Relaxed crystal structures

LiLu2Ir (Fm-3m), relaxed in PBEsol:
{"group": "Fm-3m", "cell": {"a": 6.709}, "sites": [["Lu", "8c", 0.25, 0.25, 0.25], ["Li", "4b", 0.5, 0.5, 0.5], ["Ir", "4a", 0, 0, 0]]}

Lu2Sc2Os (I4/mmm), relaxed in PBEsol:
{"group": "I4/mmm", "cell": {"a": 3.311, "c": 20.683}, "sites": [["Os", "2a", 0, 0, 0], ["Lu", "4e", 0, 0, 0.4227], ["Sc", "4e", 0, 0, 0.2002]]}

Lu2MgOs (P4/mmm), relaxed in PBEsol:
{"group": "P4/mmm", "cell": {"a": 3.322, "c": 7.969}, "sites": [["Lu", "2h", 0.5, 0.5, 0.1999], ["Os", "1a", 0, 0, 0], ["Mg", "1b", 0, 0, 0.5]]}

Lu4Os (I4/mmm), relaxed in PBEsol:
{"group": "I4/mmm", "cell": {"a": 3.336, "c": 21.567}, "sites": [["Os", "2a", 0, 0, 0], ["Lu", "4e", 0, 0, 0.4263], ["Lu", "4e", 0, 0, 0.1964]]}
